Relaxed structures from a DFT study of interstitial H in ZnO (P63mc)

They can include metastable forms and reference structures, such as a clean host or a free molecule. Learned potentials proposed many of the starting structures, and made any amorphous part.

A periodic cell (HO70Zn70, charge +1), relaxed in HSE06:
141
Lattice="0 11.2562 -5.221 8.1234 -8.4421 -5.221 -8.1234 -8.4421 -5.221" pbc="T T T"
O 0.014 -9.382 -13.69
O 0.013 -3.749 -13.694
Zn 0.022 -7.511 -13.084
Zn -1.623 -4.663 -13.09
Zn -3.25 -1.865 -13.067
Zn 0.006 -1.873 -13.068
Zn 1.615 -4.696 -13.033
Zn 3.253 -1.855 -13.022
O 0.017 -13.14 -11.073
O -1.589 -10.342 -11.096
O 1.637 -10.318 -11.073
O 0.038 -7.516 -11.095
O 3.256 -7.511 -11.057
O 1.62 -4.694 -11.056
O -1.62 -4.645 -11.101
O -3.25 -1.86 -11.081
O 0.004 -1.866 -11.083
O -4.871 0.943 -11.085
O -1.629 0.943 -11.085
O 1.624 0.95 -11.062
O 3.255 -1.869 -11.042
O 4.874 0.937 -11.046
O -3.25 -7.501 -10.941
Zn -1.517 -6.498 -10.556
Zn -0.004 -15.013 -10.457
Zn -1.612 -12.218 -10.453
Zn 0.016 -9.385 -10.451
Zn -3.25 -3.731 -10.456
Zn -4.882 -0.943 -10.454
Zn -1.618 -0.943 -10.454
Zn 1.621 -0.929 -10.452
Zn 1.626 -12.182 -10.444
Zn 1.648 -6.567 -10.431
Zn 3.248 -3.753 -10.443
Zn 0.011 -3.728 -10.443
Zn 4.873 -0.93 -10.409
Zn -3.25 1.755 -10.372
Zn -6.495 1.878 -10.448
Zn -0.005 1.878 -10.448
Zn 3.252 1.874 -10.424
Zn 6.495 1.874 -10.424
Zn -3.25 -7.507 -8.695
O -1.621 -12.192 -8.469
O 1.633 -12.189 -8.458
O -3.25 -9.413 -8.527
O -0.002 -9.377 -8.466
O 3.252 -9.383 -8.451
O 1.622 -6.571 -8.45
O -4.899 -6.549 -8.523
O -1.602 -6.549 -8.522
O -6.493 -3.752 -8.461
O -3.25 -3.754 -8.471
O -0.007 -3.752 -8.461
O 3.245 -3.761 -8.46
O 6.502 -3.761 -8.46
O -4.871 -0.933 -8.469
O -1.629 -0.933 -8.469
O 1.61 -0.94 -8.469
O -6.485 1.883 -8.466
O -0.015 1.883 -8.466
O 1.61 4.693 -8.473
O 4.874 4.704 -8.477
O 4.873 -6.571 -8.445
O 4.873 -0.928 -8.409
O -3.25 1.873 -8.425
O 3.254 1.874 -8.421
O 6.493 1.874 -8.421
O -4.878 4.7 -8.411
O -1.622 4.7 -8.41
Zn 3.226 -1.888 -7.864
Zn 6.522 -1.888 -7.864
Zn 1.602 0.931 -7.863
Zn 3.247 3.78 -7.869
Zn -4.882 -10.321 -7.849
Zn -1.619 -10.321 -7.85
Zn 1.626 -10.313 -7.83
Zn 4.874 -10.316 -7.815
Zn -0.001 -7.508 -7.842
Zn 3.25 -7.51 -7.827
Zn -4.869 -4.682 -7.839
Zn -1.631 -4.682 -7.839
Zn 1.618 -4.692 -7.838
Zn 4.874 -4.691 -7.84
Zn -6.488 -1.876 -7.836
Zn -3.25 -1.874 -7.839
Zn -0.012 -1.876 -7.836
Zn -4.881 0.929 -7.812
Zn -1.619 0.929 -7.812
Zn 4.874 0.943 -7.795
Zn 0.009 3.746 -7.812
Zn -3.25 3.752 -7.805
Zn -1.629 6.588 -7.801
Zn 1.618 6.569 -7.847
H -3.247 -7.482 -6.58
O -6.487 -7.502 -5.858
O -0.013 -7.502 -5.858
O -4.869 -4.692 -5.854
O -1.631 -4.692 -5.854
O 1.607 -4.697 -5.852
O 4.873 -4.685 -5.853
O -3.25 -1.883 -5.854
O -0.013 -1.875 -5.853
O 3.213 -1.9 -5.875
O 1.586 0.926 -5.874
O 3.243 3.797 -5.88
O 1.62 6.577 -5.862
O 3.248 -7.512 -5.839
O 6.499 -7.512 -5.839
O -1.633 0.931 -5.836
O -3.25 3.748 -5.83
O 0.004 3.748 -5.835
O -1.631 6.573 -5.821
O 0 9.392 -5.841
O -3.249 -7.499 -5.623
Zn 4.874 -1.065 -5.341
Zn 3.14 1.944 -5.336
Zn 1.628 -6.571 -5.236
Zn 4.874 -6.562 -5.241
Zn 3.235 -3.776 -5.232
Zn -3.25 -3.746 -5.212
Zn -0.002 -3.74 -5.223
Zn -4.865 -0.944 -5.213
Zn -1.635 -0.944 -5.213
Zn 1.607 -0.943 -5.23
Zn -3.25 1.873 -5.207
Zn -0.025 1.875 -5.21
Zn -1.625 4.689 -5.222
Zn 1.613 4.714 -5.222
Zn 0.003 7.513 -5.231
Zn -4.981 -6.499 -5.137
Zn -1.518 -6.498 -5.136
O 3.244 -3.75 -3.248
O -3.25 -3.749 -3.23
O -0.009 -3.746 -3.237
O -1.628 -0.941 -3.23
O 1.626 -0.935 -3.245
O 0.001 1.871 -3.229
Zn -0.003 -1.871 -2.609
Zn -1.626 0.932 -2.606
Zn 1.625 0.934 -2.621
Zn 0.006 3.75 -2.617

A periodic cell (HO70Zn70, charge +1), relaxed in DD-r2SCAN (23.1% exact exchange):
141
Lattice="0 11.1744 -5.1763 8.0644 -8.3808 -5.1763 -8.0644 -8.3808 -5.1763" pbc="T T T"
O 0.015 -9.315 -13.574
O 0.015 -3.723 -13.578
Zn 0.023 -7.457 -12.974
Zn -1.611 -4.628 -12.982
Zn -3.226 -1.852 -12.959
Zn 0.007 -1.86 -12.96
Zn 1.604 -4.663 -12.924
Zn 3.23 -1.842 -12.912
O 0.019 -13.046 -10.979
O -1.575 -10.269 -11.002
O 1.627 -10.244 -10.98
O 0.039 -7.463 -11
O 3.234 -7.457 -10.964
O 1.607 -4.661 -10.961
O -1.609 -4.61 -11.007
O 0.004 -1.852 -10.99
O -3.226 -1.845 -10.988
O -4.836 0.936 -10.993
O -1.617 0.936 -10.993
O 1.614 0.943 -10.967
O 3.232 -1.856 -10.946
O 4.838 0.929 -10.949
O -3.226 -7.448 -10.843
Zn -1.504 -6.45 -10.468
Zn -0.003 -14.906 -10.371
Zn -1.598 -12.131 -10.367
Zn 1.616 -12.094 -10.357
Zn 0.018 -9.319 -10.364
Zn -3.226 -3.702 -10.369
Zn 0.01 -3.7 -10.356
Zn 3.224 -3.728 -10.357
Zn -4.846 -0.935 -10.368
Zn -1.606 -0.935 -10.368
Zn 1.609 -0.923 -10.366
Zn -6.448 1.863 -10.362
Zn -0.005 1.863 -10.362
Zn 1.637 -6.521 -10.344
Zn 4.838 -0.924 -10.318
Zn -3.226 1.748 -10.293
Zn 3.229 1.859 -10.333
Zn 6.447 1.859 -10.333
Zn -3.227 -7.457 -8.629
O -3.227 -9.349 -8.457
O -1.608 -12.106 -8.399
O 1.622 -12.101 -8.386
O -0.002 -9.31 -8.395
O 3.229 -9.316 -8.379
O -4.863 -6.502 -8.45
O -1.591 -6.502 -8.449
O 1.611 -6.525 -8.378
O 4.838 -6.525 -8.372
O -6.446 -3.725 -8.389
O -3.226 -3.727 -8.4
O -0.007 -3.726 -8.39
O 3.221 -3.736 -8.389
O 6.456 -3.736 -8.388
O -4.835 -0.926 -8.399
O -1.618 -0.926 -8.399
O 1.597 -0.934 -8.398
O -6.437 1.869 -8.395
O -3.226 1.861 -8.359
O -0.016 1.869 -8.395
O 1.597 4.658 -8.402
O 4.838 4.669 -8.406
O 4.838 -0.921 -8.332
O 3.231 1.859 -8.345
O 6.445 1.859 -8.345
O -4.841 4.665 -8.339
O -1.611 4.666 -8.338
Zn -4.846 -10.248 -7.786
Zn -1.607 -10.248 -7.786
Zn 1.615 -10.239 -7.765
Zn -0.002 -7.454 -7.777
Zn 3.226 -7.457 -7.761
Zn 1.605 -4.659 -7.774
Zn 4.838 -4.658 -7.776
Zn -4.834 -4.65 -7.775
Zn -1.619 -4.65 -7.774
Zn -6.439 -1.863 -7.772
Zn -3.226 -1.861 -7.775
Zn -0.013 -1.863 -7.772
Zn 3.2 -1.876 -7.8
Zn 6.476 -1.876 -7.8
Zn 1.589 0.923 -7.798
Zn 3.223 3.753 -7.805
Zn 1.605 6.52 -7.784
Zn 4.838 -10.242 -7.748
Zn -4.844 0.923 -7.75
Zn -1.609 0.923 -7.75
Zn 4.838 0.935 -7.722
Zn -3.226 3.723 -7.74
Zn 0.008 3.718 -7.747
Zn -1.618 6.539 -7.735
H -3.221 -7.411 -6.54
O 3.225 -7.46 -5.788
O 6.452 -7.46 -5.788
O -6.438 -7.449 -5.809
O -0.014 -7.449 -5.809
O -4.832 -4.658 -5.805
O -1.62 -4.658 -5.805
O 1.593 -4.665 -5.803
O 4.838 -4.651 -5.804
O -3.226 -1.87 -5.806
O -0.015 -1.863 -5.804
O 3.187 -1.888 -5.826
O -1.622 0.924 -5.788
O 1.573 0.918 -5.824
O -3.226 3.719 -5.78
O 0.005 3.72 -5.784
O 3.22 3.771 -5.831
O -1.62 6.525 -5.769
O 1.608 6.529 -5.814
O -0.002 9.324 -5.791
O -3.225 -7.441 -5.587
Zn 4.838 -1.062 -5.301
Zn 3.115 1.931 -5.293
Zn 1.615 -6.525 -5.195
Zn 4.838 -6.515 -5.2
Zn 3.21 -3.75 -5.191
Zn -3.226 -3.718 -5.17
Zn -0.004 -3.713 -5.181
Zn -4.829 -0.937 -5.171
Zn -1.624 -0.937 -5.171
Zn 1.594 -0.938 -5.188
Zn -3.226 1.858 -5.164
Zn -0.025 1.86 -5.168
Zn -1.613 4.653 -5.18
Zn 1.601 4.681 -5.18
Zn 0.003 7.458 -5.19
Zn -4.942 -6.453 -5.096
Zn -1.509 -6.453 -5.094
O -3.226 -3.722 -3.202
O -0.011 -3.72 -3.21
O 3.22 -3.725 -3.222
O -1.617 -0.936 -3.202
O 1.613 -0.93 -3.219
O 0.001 1.856 -3.202
Zn -0.003 -1.858 -2.589
Zn -1.614 0.924 -2.585
Zn 1.614 0.926 -2.601
Zn 0.007 3.722 -2.598

A periodic cell (HO70Zn70, charge +1), relaxed in r2SCAN:
141
Lattice="0 11.2083 -5.2113 8.0889 -8.4062 -5.2113 -8.0889 -8.4062 -5.2113" pbc="T T T"
O 0.015 -9.343 -13.669
O 0.015 -3.734 -13.673
Zn 0.022 -7.479 -13.059
Zn -1.616 -4.643 -13.067
Zn 1.609 -4.677 -13.009
Zn -3.236 -1.858 -13.043
Zn 0.006 -1.866 -13.045
Zn 3.24 -1.847 -12.997
O 0.018 -13.085 -11.057
O -1.579 -10.3 -11.079
O 1.632 -10.275 -11.057
O 0.04 -7.486 -11.078
O -1.614 -4.623 -11.084
O -3.236 -1.851 -11.065
O 0.004 -1.858 -11.068
O -4.852 0.938 -11.07
O -1.62 0.938 -11.07
O 3.243 -7.48 -11.041
O 1.612 -4.675 -11.039
O 3.242 -1.862 -11.025
O 1.619 0.945 -11.046
O 4.853 0.932 -11.028
O -3.236 -7.471 -10.925
Zn -1.51 -6.471 -10.537
Zn -0.004 -14.951 -10.438
Zn -1.604 -12.168 -10.434
Zn 1.62 -12.131 -10.424
Zn 0.018 -9.347 -10.431
Zn 1.642 -6.54 -10.411
Zn -3.236 -3.713 -10.436
Zn 0.011 -3.712 -10.423
Zn 3.234 -3.739 -10.424
Zn -4.861 -0.939 -10.435
Zn -1.611 -0.939 -10.435
Zn 1.614 -0.926 -10.434
Zn 4.853 -0.927 -10.385
Zn -3.236 1.748 -10.357
Zn -6.468 1.868 -10.429
Zn -0.004 1.868 -10.429
Zn 3.239 1.864 -10.4
Zn 6.466 1.864 -10.4
Zn -3.237 -7.477 -8.666
O -1.613 -12.142 -8.458
O -3.236 -9.379 -8.514
O -0.001 -9.339 -8.454
O -4.882 -6.519 -8.509
O -1.591 -6.519 -8.508
O -3.236 -3.737 -8.46
O -4.85 -0.929 -8.459
O -1.623 -0.929 -8.459
O 1.602 -0.937 -8.458
O -6.456 1.875 -8.455
O -0.015 1.875 -8.455
O 1.602 4.672 -8.462
O 4.853 4.684 -8.466
O 1.627 -12.138 -8.446
O 3.239 -9.344 -8.439
O 1.617 -6.544 -8.438
O 4.853 -6.544 -8.432
O -6.466 -3.736 -8.449
O -0.006 -3.736 -8.449
O 3.231 -3.746 -8.449
O 6.475 -3.746 -8.449
O 4.853 -0.924 -8.395
O -3.236 1.867 -8.416
O 3.241 1.865 -8.407
O 6.465 1.865 -8.407
O -4.855 4.679 -8.4
O -1.616 4.68 -8.399
Zn 3.233 3.763 -7.855
Zn -4.862 -10.28 -7.835
Zn -1.61 -10.279 -7.835
Zn 1.62 -10.27 -7.815
Zn 4.853 -10.273 -7.798
Zn 0 -7.477 -7.827
Zn 3.236 -7.479 -7.811
Zn -4.849 -4.661 -7.824
Zn -1.623 -4.661 -7.824
Zn 1.611 -4.672 -7.823
Zn 4.853 -4.671 -7.825
Zn -6.46 -1.868 -7.821
Zn -3.236 -1.866 -7.825
Zn -0.013 -1.868 -7.822
Zn 3.211 -1.88 -7.85
Zn 6.495 -1.88 -7.85
Zn -4.859 0.925 -7.799
Zn -1.613 0.925 -7.799
Zn 1.594 0.927 -7.848
Zn 4.853 0.938 -7.771
Zn -3.236 3.735 -7.79
Zn 0.008 3.729 -7.797
Zn 1.61 6.54 -7.833
Zn -1.623 6.559 -7.786
H -3.233 -7.448 -6.588
O -6.459 -7.473 -5.852
O -0.013 -7.473 -5.852
O 3.196 -1.893 -5.868
O 1.577 0.92 -5.867
O 3.23 3.783 -5.873
O 1.612 6.549 -5.857
O 3.235 -7.482 -5.831
O 6.471 -7.482 -5.831
O -4.847 -4.671 -5.848
O -1.625 -4.671 -5.848
O 1.599 -4.679 -5.845
O 4.853 -4.665 -5.847
O -3.236 -1.875 -5.849
O -0.015 -1.869 -5.846
O -1.626 0.926 -5.83
O -3.236 3.731 -5.823
O 0.004 3.732 -5.828
O -1.625 6.544 -5.813
O -0.002 9.352 -5.834
O -3.236 -7.467 -5.624
Zn 4.853 -1.063 -5.333
Zn 3.126 1.936 -5.327
Zn 1.62 -6.545 -5.227
Zn 4.853 -6.535 -5.232
Zn 3.221 -3.761 -5.223
Zn -3.236 -3.729 -5.202
Zn -0.004 -3.725 -5.213
Zn -4.844 -0.94 -5.203
Zn -1.629 -0.94 -5.203
Zn 1.599 -0.941 -5.22
Zn -3.236 1.864 -5.196
Zn -0.025 1.866 -5.2
Zn -1.618 4.668 -5.213
Zn 1.606 4.694 -5.212
Zn 0.002 7.48 -5.222
Zn -4.959 -6.472 -5.13
Zn -1.513 -6.472 -5.128
O -3.236 -3.733 -3.228
O -0.01 -3.731 -3.235
O 3.23 -3.736 -3.247
O -1.622 -0.938 -3.228
O 1.618 -0.933 -3.243
O 0 1.862 -3.227
Zn -0.004 -1.863 -2.603
Zn -1.619 0.927 -2.6
Zn 1.617 0.929 -2.616
Zn 0.006 3.734 -2.612
